Relaxed structures from a DFT study of the reaction SiH2Cl2(g) → SiH2Cl* + Cl* (dissociative adsorption; the two halves go to facing atoms of two dimer rows) at whichever two nearby dimer atoms give the lowest path (bare Ge and bare Ge) on clean Ge(001)-2×1, strained by −3.0% in its plane

They can include metastable forms and reference structures, such as a clean host or a free molecule. Learned potentials proposed many of the starting structures, and made any amorphous part.

A slab (Cl2Ge112H34Si), relaxed in r2SCAN+rVV10 with the first 64 atoms held:
149
Lattice="15.5209 0 0 0 15.5209 0 0 0 27.5" pbc="T T F"
H 1.94 0.792 6
H 5.82 0.792 6
H 9.701 0.792 6
H 13.581 0.792 6
H 1.94 3.088 6
H 5.82 3.088 6
H 9.701 3.088 6
H 13.581 3.088 6
H 1.94 4.672 6
H 5.82 4.672 6
H 9.701 4.672 6
H 13.581 4.672 6
H 1.94 6.968 6
H 5.82 6.968 6
H 9.701 6.968 6
H 13.581 6.968 6
H 1.94 8.552 6
H 5.82 8.552 6
H 9.701 8.552 6
H 13.581 8.552 6
H 1.94 10.849 6
H 5.82 10.849 6
H 9.701 10.849 6
H 13.581 10.849 6
H 1.94 12.433 6
H 5.82 12.433 6
H 9.701 12.433 6
H 13.581 12.433 6
H 1.94 14.729 6
H 5.82 14.729 6
H 9.701 14.729 6
H 13.581 14.729 6
Ge 1.94 1.94 7.026
Ge 5.82 1.94 7.026
Ge 9.701 1.94 7.026
Ge 13.581 1.94 7.026
Ge 1.94 5.82 7.026
Ge 5.82 5.82 7.026
Ge 9.701 5.82 7.026
Ge 13.581 5.82 7.026
Ge 1.94 9.701 7.026
Ge 5.82 9.701 7.026
Ge 9.701 9.701 7.026
Ge 13.581 9.701 7.026
Ge 1.94 13.581 7.026
Ge 5.82 13.581 7.026
Ge 9.701 13.581 7.026
Ge 13.581 13.581 7.026
Ge 0 1.94 8.47
Ge 3.88 1.94 8.47
Ge 7.76 1.94 8.47
Ge 11.641 1.94 8.47
Ge 0 5.82 8.47
Ge 3.88 5.82 8.47
Ge 7.76 5.82 8.47
Ge 11.641 5.82 8.47
Ge 0 9.701 8.47
Ge 3.88 9.701 8.47
Ge 7.76 9.701 8.47
Ge 11.641 9.701 8.47
Ge 0 13.581 8.47
Ge 3.88 13.581 8.47
Ge 7.76 13.581 8.47
Ge 11.641 13.581 8.47
Ge 3.934 0 9.919
Ge 7.742 0.004 9.897
Ge 15.504 0 9.91
Ge 3.895 3.88 9.91
Ge 7.711 3.881 9.918
Ge 11.658 3.878 9.899
Ge 15.468 3.88 9.918
Ge 3.936 7.762 9.922
Ge 7.745 7.761 9.903
Ge 11.688 7.76 9.918
Ge 15.503 7.763 9.915
Ge 3.896 11.639 9.912
Ge 7.715 11.64 9.915
Ge 11.661 11.641 9.902
Ge 15.465 11.639 9.922
Ge 11.69 15.519 9.918
Ge 1.957 0.003 11.277
Ge 1.923 3.884 11.281
Ge 9.695 3.891 11.271
Ge 1.959 7.768 11.282
Ge 9.708 7.78 11.274
Ge 1.92 11.636 11.282
Ge 9.697 11.619 11.268
Ge 9.705 15.508 11.267
Ge 5.794 3.885 11.436
Ge 13.547 3.885 11.43
Ge 5.857 7.761 11.438
Ge 13.602 7.773 11.441
Ge 5.798 11.633 11.431
Ge 13.547 11.637 11.441
Ge 5.857 15.516 11.431
Ge 13.606 15.511 11.439
Ge 1.941 1.942 12.705
Ge 9.705 1.937 12.673
Ge 1.934 5.825 12.702
Ge 9.67 5.83 12.672
Ge 1.939 9.702 12.724
Ge 9.71 9.702 12.7
Ge 1.944 13.584 12.697
Ge 9.717 13.568 12.663
Ge 5.822 1.94 12.933
Ge 13.584 1.939 12.929
Ge 13.558 5.822 12.936
Ge 5.847 13.575 12.935
Ge 5.828 5.823 12.952
Ge 5.858 9.704 12.954
Ge 13.544 9.702 12.969
Ge 13.568 13.573 12.956
Ge 3.812 1.799 14.314
Ge 11.561 1.804 14.293
Ge 0.07 2.081 14.313
Ge 7.849 2.08 14.288
Ge 0.06 5.696 14.303
Ge 7.863 5.734 14.284
Ge 3.802 5.962 14.311
Ge 11.53 6.015 14.276
Ge 3.834 9.548 14.314
Ge 11.515 9.629 14.319
Ge 7.889 9.806 14.29
Ge 0.054 9.85 14.322
Ge 0.078 13.437 14.31
Ge 7.875 13.363 14.283
Ge 11.517 13.632 14.271
Ge 3.821 13.713 14.293
Ge 2.893 3.882 15.132
Ge 10.58 3.906 15.119
Ge 0.976 7.771 15.136
Ge 2.919 11.631 15.117
Ge 0.985 15.517 15.129
Ge 8.823 15.485 15.114
Ge 8.61 7.763 15.538
Ge 10.853 11.647 15.61
Ge 0.526 3.889 15.984
Ge 8.258 3.905 16.01
Ge 3.347 7.759 16.003
Ge 11.1 7.777 16.045
Ge 0.563 11.644 15.995
Ge 3.353 15.51 15.981
Ge 11.147 15.482 15.979
Ge 8.344 11.603 16.063
H 13.318 12.882 17.257
Cl 7.47 7.746 17.423
Si 12.242 11.895 17.538
Cl 13.189 10.116 18.014
H 11.495 12.326 18.744

A slab (Cl2Ge112H34Si), relaxed in r2SCAN+rVV10 with the first 64 atoms held:
149
Lattice="15.5209 0 0 0 15.5209 0 0 0 27.5" pbc="T T F"
H 1.94 0.792 6
H 5.82 0.792 6
H 9.701 0.792 6
H 13.581 0.792 6
H 1.94 3.088 6
H 5.82 3.088 6
H 9.701 3.088 6
H 13.581 3.088 6
H 1.94 4.672 6
H 5.82 4.672 6
H 9.701 4.672 6
H 13.581 4.672 6
H 1.94 6.968 6
H 5.82 6.968 6
H 9.701 6.968 6
H 13.581 6.968 6
H 1.94 8.552 6
H 5.82 8.552 6
H 9.701 8.552 6
H 13.581 8.552 6
H 1.94 10.849 6
H 5.82 10.849 6
H 9.701 10.849 6
H 13.581 10.849 6
H 1.94 12.433 6
H 5.82 12.433 6
H 9.701 12.433 6
H 13.581 12.433 6
H 1.94 14.729 6
H 5.82 14.729 6
H 9.701 14.729 6
H 13.581 14.729 6
Ge 1.94 1.94 7.026
Ge 5.82 1.94 7.026
Ge 9.701 1.94 7.026
Ge 13.581 1.94 7.026
Ge 1.94 5.82 7.026
Ge 5.82 5.82 7.026
Ge 9.701 5.82 7.026
Ge 13.581 5.82 7.026
Ge 1.94 9.701 7.026
Ge 5.82 9.701 7.026
Ge 9.701 9.701 7.026
Ge 13.581 9.701 7.026
Ge 1.94 13.581 7.026
Ge 5.82 13.581 7.026
Ge 9.701 13.581 7.026
Ge 13.581 13.581 7.026
Ge 0 1.94 8.47
Ge 3.88 1.94 8.47
Ge 7.76 1.94 8.47
Ge 11.641 1.94 8.47
Ge 0 5.82 8.47
Ge 3.88 5.82 8.47
Ge 7.76 5.82 8.47
Ge 11.641 5.82 8.47
Ge 0 9.701 8.47
Ge 3.88 9.701 8.47
Ge 7.76 9.701 8.47
Ge 11.641 9.701 8.47
Ge 0 13.581 8.47
Ge 3.88 13.581 8.47
Ge 7.76 13.581 8.47
Ge 11.641 13.581 8.47
Ge 3.937 -0.001 9.92
Ge 7.75 0.001 9.903
Ge 15.505 -0.001 9.912
Ge 3.894 3.881 9.91
Ge 7.711 3.883 9.918
Ge 11.659 3.878 9.898
Ge 15.467 3.881 9.919
Ge 3.934 7.762 9.92
Ge 7.737 7.759 9.896
Ge 11.688 7.76 9.915
Ge 15.503 7.762 9.911
Ge 3.894 11.639 9.912
Ge 7.715 11.642 9.915
Ge 11.661 11.642 9.901
Ge 15.464 11.64 9.922
Ge 11.693 15.519 9.919
Ge 1.921 3.88 11.281
Ge 9.695 3.897 11.268
Ge 1.958 7.764 11.279
Ge 9.7 7.774 11.257
Ge 1.919 11.636 11.283
Ge 9.696 11.636 11.266
Ge 1.96 15.518 11.28
Ge 9.714 15.503 11.279
Ge 5.794 3.889 11.436
Ge 13.545 3.885 11.433
Ge 5.854 7.762 11.435
Ge 13.602 7.77 11.435
Ge 5.798 11.634 11.431
Ge 13.546 11.639 11.442
Ge 5.861 15.516 11.433
Ge 13.606 15.507 11.445
Ge 1.938 1.938 12.705
Ge 9.7 1.945 12.667
Ge 1.934 5.822 12.702
Ge 9.674 5.837 12.67
Ge 1.939 9.698 12.718
Ge 9.688 9.7 12.665
Ge 1.947 13.579 12.705
Ge 9.744 13.568 12.692
Ge 5.817 1.943 12.929
Ge 13.582 1.939 12.93
Ge 13.56 5.825 12.935
Ge 5.852 13.574 12.936
Ge 5.825 5.828 12.95
Ge 5.85 9.703 12.95
Ge 13.544 9.699 12.956
Ge 13.571 13.571 12.965
Ge 3.81 1.799 14.313
Ge 11.554 1.807 14.286
Ge 0.069 2.077 14.316
Ge 7.844 2.088 14.283
Ge 0.06 5.691 14.303
Ge 7.865 5.749 14.28
Ge 3.802 5.963 14.313
Ge 11.53 6.024 14.279
Ge 3.828 9.547 14.311
Ge 11.491 9.612 14.266
Ge 0.053 9.847 14.315
Ge 7.889 9.804 14.277
Ge 0.079 13.435 14.319
Ge 7.879 13.362 14.284
Ge 11.541 13.62 14.322
Ge 3.828 13.713 14.3
Ge 2.892 3.882 15.13
Ge 10.579 3.907 15.121
Ge 0.975 7.769 15.129
Ge 2.92 11.63 15.117
Ge 0.985 15.516 15.137
Ge 8.818 15.493 15.107
Ge 8.628 7.775 15.539
Ge 10.852 11.611 15.608
Ge 0.525 3.888 15.983
Ge 8.255 3.915 16.008
Ge 3.344 7.761 16.001
Ge 11.113 7.804 16.039
Ge 0.563 11.636 15.994
Ge 3.357 15.512 15.984
Ge 11.135 15.502 15.998
Ge 8.346 11.594 16.061
H 13.296 10.401 17.311
Cl 7.494 7.767 17.428
Si 12.233 11.411 17.548
Cl 13.207 13.198 17.956
H 11.475 11.045 18.768

A slab (Cl2Ge112H36Si), relaxed in r2SCAN+rVV10 with the first 64 atoms held:
151
Lattice="15.5209 0 0 0 15.5209 0 0 0 27.5" pbc="T T F"
H 1.94 0.792 6
H 5.82 0.792 6
H 9.701 0.792 6
H 13.581 0.792 6
H 1.94 3.088 6
H 5.82 3.088 6
H 9.701 3.088 6
H 13.581 3.088 6
H 1.94 4.672 6
H 5.82 4.672 6
H 9.701 4.672 6
H 13.581 4.672 6
H 1.94 6.968 6
H 5.82 6.968 6
H 9.701 6.968 6
H 13.581 6.968 6
H 1.94 8.552 6
H 5.82 8.552 6
H 9.701 8.552 6
H 13.581 8.552 6
H 1.94 10.849 6
H 5.82 10.849 6
H 9.701 10.849 6
H 13.581 10.849 6
H 1.94 12.433 6
H 5.82 12.433 6
H 9.701 12.433 6
H 13.581 12.433 6
H 1.94 14.729 6
H 5.82 14.729 6
H 9.701 14.729 6
H 13.581 14.729 6
Ge 1.94 1.94 7.026
Ge 5.82 1.94 7.026
Ge 9.701 1.94 7.026
Ge 13.581 1.94 7.026
Ge 1.94 5.82 7.026
Ge 5.82 5.82 7.026
Ge 9.701 5.82 7.026
Ge 13.581 5.82 7.026
Ge 1.94 9.701 7.026
Ge 5.82 9.701 7.026
Ge 9.701 9.701 7.026
Ge 13.581 9.701 7.026
Ge 1.94 13.581 7.026
Ge 5.82 13.581 7.026
Ge 9.701 13.581 7.026
Ge 13.581 13.581 7.026
Ge 0 1.94 8.47
Ge 3.88 1.94 8.47
Ge 7.76 1.94 8.47
Ge 11.641 1.94 8.47
Ge 0 5.82 8.47
Ge 3.88 5.82 8.47
Ge 7.76 5.82 8.47
Ge 11.641 5.82 8.47
Ge 0 9.701 8.47
Ge 3.88 9.701 8.47
Ge 7.76 9.701 8.47
Ge 11.641 9.701 8.47
Ge 0 13.581 8.47
Ge 3.88 13.581 8.47
Ge 7.76 13.581 8.47
Ge 11.641 13.581 8.47
Ge 3.93 0.001 9.914
Ge 7.747 0.003 9.905
Ge 11.694 0.001 9.918
Ge 15.5 0 9.91
Ge 3.897 3.88 9.907
Ge 7.705 3.88 9.916
Ge 11.654 3.877 9.905
Ge 15.47 3.879 9.911
Ge 3.935 7.759 9.914
Ge 7.741 7.759 9.903
Ge 11.687 7.76 9.912
Ge 15.506 7.761 9.908
Ge 3.892 11.641 9.907
Ge 7.716 11.641 9.91
Ge 11.664 11.642 9.904
Ge 15.469 11.642 9.914
Ge 9.716 -0.001 11.28
Ge 1.923 3.878 11.276
Ge 9.683 3.885 11.276
Ge 1.96 7.759 11.276
Ge 9.711 7.766 11.271
Ge 1.921 11.64 11.281
Ge 9.692 11.64 11.267
Ge 1.955 15.517 11.277
Ge 5.848 0.007 11.426
Ge 5.791 3.885 11.437
Ge 13.555 3.87 11.424
Ge 5.849 7.753 11.434
Ge 13.602 7.764 11.428
Ge 5.798 11.641 11.421
Ge 13.558 11.651 11.435
Ge 13.605 15.511 11.446
Ge 1.936 1.938 12.7
Ge 9.694 1.945 12.708
Ge 1.941 5.818 12.701
Ge 9.667 5.824 12.682
Ge 1.948 9.696 12.703
Ge 9.705 9.704 12.673
Ge 1.935 13.58 12.708
Ge 9.738 13.58 12.681
Ge 5.813 1.941 12.92
Ge 13.582 1.939 12.922
Ge 5.824 5.817 12.931
Ge 13.605 5.813 12.896
Ge 5.808 9.706 12.904
Ge 13.599 9.703 12.91
Ge 5.803 13.583 12.899
Ge 13.571 13.579 12.945
Ge 11.573 5.833 14.236
Ge 7.848 9.734 14.229
Ge 11.557 9.713 14.234
Ge 7.84 13.565 14.236
Ge 3.807 1.802 14.306
Ge 11.574 1.793 14.314
Ge 0.068 2.069 14.309
Ge 7.814 2.102 14.317
Ge 0.071 5.676 14.309
Ge 7.848 5.69 14.293
Ge 3.812 5.961 14.308
Ge 3.821 9.554 14.31
Ge 0.075 9.833 14.307
Ge 0.065 13.43 14.321
Ge 3.813 13.721 14.307
Ge 11.54 13.687 14.303
Ge 8.788 0.062 15.143
Ge 2.9 3.882 15.123
Ge 0.981 7.755 15.125
Ge 2.916 11.635 15.116
Ge 0.974 15.509 15.133
Ge 10.602 3.83 15.157
Ge 8.449 7.736 15.455
Ge 10.935 7.769 15.54
Ge 8.509 11.646 15.561
Ge 10.995 11.671 15.551
Ge 3.349 0.001 15.98
Ge 0.531 3.872 15.979
Ge 8.233 3.906 15.995
Ge 3.351 7.756 15.987
Ge 0.554 11.627 15.984
Ge 11.151 15.502 15.975
H 11.479 7.745 16.974
H 7.908 11.658 16.973
Cl 7.664 7.809 17.501
Si 11.917 11.607 17.746
H 12.652 10.338 17.968
Cl 13.279 13.146 17.977
H 10.883 11.771 18.794

A slab (Cl2Ge112H34Si), relaxed in r2SCAN+rVV10 with the first 64 atoms held:
149
Lattice="15.5209 0 0 0 15.5209 0 0 0 27.5" pbc="T T F"
H 1.94 0.792 6
H 5.82 0.792 6
H 9.701 0.792 6
H 13.581 0.792 6
H 1.94 3.088 6
H 5.82 3.088 6
H 9.701 3.088 6
H 13.581 3.088 6
H 1.94 4.672 6
H 5.82 4.672 6
H 9.701 4.672 6
H 13.581 4.672 6
H 1.94 6.968 6
H 5.82 6.968 6
H 9.701 6.968 6
H 13.581 6.968 6
H 1.94 8.552 6
H 5.82 8.552 6
H 9.701 8.552 6
H 13.581 8.552 6
H 1.94 10.849 6
H 5.82 10.849 6
H 9.701 10.849 6
H 13.581 10.849 6
H 1.94 12.433 6
H 5.82 12.433 6
H 9.701 12.433 6
H 13.581 12.433 6
H 1.94 14.729 6
H 5.82 14.729 6
H 9.701 14.729 6
H 13.581 14.729 6
Ge 1.94 1.94 7.026
Ge 5.82 1.94 7.026
Ge 9.701 1.94 7.026
Ge 13.581 1.94 7.026
Ge 1.94 5.82 7.026
Ge 5.82 5.82 7.026
Ge 9.701 5.82 7.026
Ge 13.581 5.82 7.026
Ge 1.94 9.701 7.026
Ge 5.82 9.701 7.026
Ge 9.701 9.701 7.026
Ge 13.581 9.701 7.026
Ge 1.94 13.581 7.026
Ge 5.82 13.581 7.026
Ge 9.701 13.581 7.026
Ge 13.581 13.581 7.026
Ge 0 1.94 8.47
Ge 3.88 1.94 8.47
Ge 7.76 1.94 8.47
Ge 11.641 1.94 8.47
Ge 0 5.82 8.47
Ge 3.88 5.82 8.47
Ge 7.76 5.82 8.47
Ge 11.641 5.82 8.47
Ge 0 9.701 8.47
Ge 3.88 9.701 8.47
Ge 7.76 9.701 8.47
Ge 11.641 9.701 8.47
Ge 0 13.581 8.47
Ge 3.88 13.581 8.47
Ge 7.76 13.581 8.47
Ge 11.641 13.581 8.47
Ge 3.93 0.001 9.913
Ge 7.746 0.002 9.906
Ge 11.694 0 9.918
Ge 15.502 0 9.909
Ge 3.895 3.88 9.906
Ge 7.705 3.881 9.916
Ge 11.654 3.878 9.905
Ge 15.47 3.879 9.911
Ge 3.937 7.759 9.914
Ge 7.742 7.76 9.906
Ge 11.688 7.761 9.914
Ge 15.507 7.76 9.906
Ge 3.892 11.642 9.905
Ge 7.716 11.641 9.913
Ge 11.663 11.641 9.907
Ge 15.469 11.643 9.914
Ge 1.922 3.879 11.275
Ge 9.685 3.885 11.276
Ge 1.96 7.76 11.274
Ge 9.713 7.763 11.279
Ge 1.921 11.642 11.279
Ge 9.692 11.638 11.277
Ge 1.956 15.519 11.277
Ge 9.714 15.519 11.28
Ge 5.847 0.009 11.426
Ge 5.788 3.883 11.434
Ge 13.555 3.87 11.425
Ge 5.849 7.75 11.436
Ge 13.606 7.761 11.426
Ge 5.795 11.642 11.419
Ge 13.559 11.653 11.436
Ge 13.608 15.514 11.442
Ge 1.937 1.939 12.699
Ge 9.694 1.944 12.705
Ge 1.939 5.82 12.7
Ge 9.659 5.824 12.691
Ge 1.948 9.698 12.701
Ge 9.703 9.7 12.692
Ge 1.937 13.582 12.707
Ge 9.749 13.577 12.69
Ge 5.813 1.943 12.919
Ge 13.582 1.939 12.921
Ge 5.821 5.812 12.931
Ge 13.6 5.813 12.899
Ge 5.804 9.708 12.901
Ge 13.603 9.7 12.905
Ge 5.803 13.584 12.898
Ge 13.576 13.584 12.943
Ge 7.829 9.741 14.245
Ge 11.576 9.703 14.247
Ge 7.833 13.551 14.244
Ge 3.808 1.802 14.305
Ge 11.573 1.798 14.309
Ge 0.068 2.068 14.307
Ge 7.815 2.106 14.313
Ge 0.068 5.672 14.307
Ge 7.839 5.681 14.296
Ge 11.577 5.864 14.25
Ge 3.81 5.959 14.307
Ge 3.82 9.552 14.307
Ge 0.076 9.832 14.302
Ge 0.067 13.429 14.321
Ge 3.814 13.723 14.307
Ge 11.554 13.703 14.308
Ge 8.784 0.059 15.126
Ge 10.61 3.843 15.142
Ge 2.897 3.881 15.123
Ge 0.979 7.752 15.12
Ge 2.918 11.635 15.113
Ge 0.975 15.509 15.132
Ge 8.433 7.732 15.455
Ge 11.024 11.677 15.542
Ge 10.943 7.78 15.608
Ge 8.511 11.646 15.6
Ge 3.348 0.002 15.98
Ge 0.528 3.87 15.978
Ge 8.244 3.901 15.996
Ge 3.35 7.756 15.986
Ge 0.556 11.625 15.981
Ge 11.141 15.515 15.978
Cl 7.577 7.787 17.473
Si 11.976 11.578 17.722
H 12.754 10.325 17.885
Cl 13.286 13.155 17.986
H 10.953 11.671 18.79
